Relaxed crystal structures

BaB2O4 (Aea2), relaxed in r2SCAN:
{"group": "Aea2", "cell": {"a": 12.501, "b": 7.175, "c": 4.41}, "sites": [["Ba", "4a", 0, 0, 0], ["B", "8b", 0.1963, 0.1327, 0.5723], ["O", "8b", 0.0961, 0.1603, 0.4826], ["O", "8b", 0.2142, 0.1145, 0.8873]]}

BaB2O4 (C2), relaxed in r2SCAN:
{"group": "C2", "cell": {"a": 7.146, "b": 4.4, "c": 6.49, "beta": 104.9}, "sites": [["Ba", "2a", 0, 0, 0], ["B", "4c", 0.2339, 0.5775, 0.3924], ["O", "4c", 0.2028, 0.4853, 0.1915], ["O", "4c", 0.2288, 0.8939, 0.427]]}
